Relaxed structures: R-3m RbNdSe2(0001) on R-3m RbTbSe2(0001)

2 cells of RbNdSe2(0001) on 2 of RbTbSe2(0001), with [11-20] along [11-20]; the film is strained by −3.0% and −3.0% in the plane and +2.5% along its normal. The learned potential PET-MAD placed the film on the substrate, for up to three pairs of terminations. DFT then relaxed up to 6 Å on each side of the interface, with the rest of the substrate held and the rest of the film rigid, and the same atoms of each slab alone.

The interface (6 Nd, 12 Rb, 24 Se and 6 Tb atoms), relaxed in r2SCAN+rVV10:
48
Lattice="-2.1075 3.6503 0 -6.3226 -3.6503 0 0 0 61.44" pbc="T T F"
Rb -4.235 -0.016 6.917
Se -6.332 -1.223 9.031
Se -4.208 2.437 9.022
Tb -4.236 -2.446 10.584
Tb -2.094 1.222 10.57
Se -4.215 0 12.14
Se 0 0 12.14
Rb -6.323 -1.217 14.525
Rb -2.108 -1.217 14.525
Se -4.215 -2.434 16.911
Se -2.108 1.217 16.911
Tb -4.215 0 18.476
Tb 0 0 18.476
Se -6.323 -1.217 20.04
Se -2.108 -1.217 20.04
Rb -4.215 -2.434 22.425
Rb -2.108 1.217 22.425
Se -6.323 -3.648 24.814
Se -4.216 0.003 24.815
Tb -6.323 -1.214 26.38
Tb -2.108 -1.214 26.381
Se -4.215 -2.43 27.944
Se -2.108 1.221 27.944
Rb -6.322 -3.642 30.338
Rb -4.216 0.003 30.337
Se -4.216 -2.426 32.72
Se -2.109 1.225 32.72
Nd -6.324 -1.209 34.388
Nd -2.109 -1.209 34.387
Se -6.324 -3.643 36.053
Se -4.217 0.008 36.053
Rb -4.217 -2.426 38.429
Rb -2.109 1.225 38.429
Se -6.323 -1.208 40.813
Se -2.108 -1.208 40.813
Nd -6.324 -3.642 42.489
Nd -4.217 0.008 42.489
Se -4.218 -2.427 44.167
Se -2.11 1.224 44.167
Rb -6.324 -1.209 46.55
Rb -2.109 -1.209 46.55
Se -6.323 -3.641 48.933
Se -4.216 0.009 48.933
Nd -2.122 1.219 50.648
Nd -4.203 -2.417 50.654
Se -6.317 -1.204 52.367
Se -2.124 -1.216 52.354
Rb -0.015 -0.003 54.448

The strained slab of R-3m RbNdSe2(0001) alone (6 Nd, 6 Rb and 12 Se atoms), relaxed in r2SCAN+rVV10:
24
Lattice="-2.1075 3.6503 0 -6.3226 -3.6503 0 0 0 38.4" pbc="T T F"
Rb -6.31 -3.633 7.365
Se -4.204 -2.417 9.411
Se -2.12 1.22 9.401
Nd -6.308 -1.198 11.079
Nd -2.126 -1.217 11.07
Se -4.208 0.014 12.743
Se -0.01 0.005 12.736
Rb -4.216 -2.425 15.126
Rb -2.109 1.226 15.126
Se -6.323 -1.207 17.509
Se -2.108 -1.207 17.509
Nd -6.324 -3.641 19.186
Nd -4.216 0.009 19.186
Se -4.217 -2.425 20.864
Se -2.11 1.225 20.864
Rb -6.324 -1.208 23.246
Rb -2.109 -1.208 23.246
Se -6.323 -3.64 25.63
Se -4.215 0.01 25.63
Nd -2.121 1.22 27.344
Nd -4.202 -2.416 27.35
Se -6.317 -1.203 29.064
Se -2.123 -1.215 29.051
Rb -0.014 -0.002 31.145
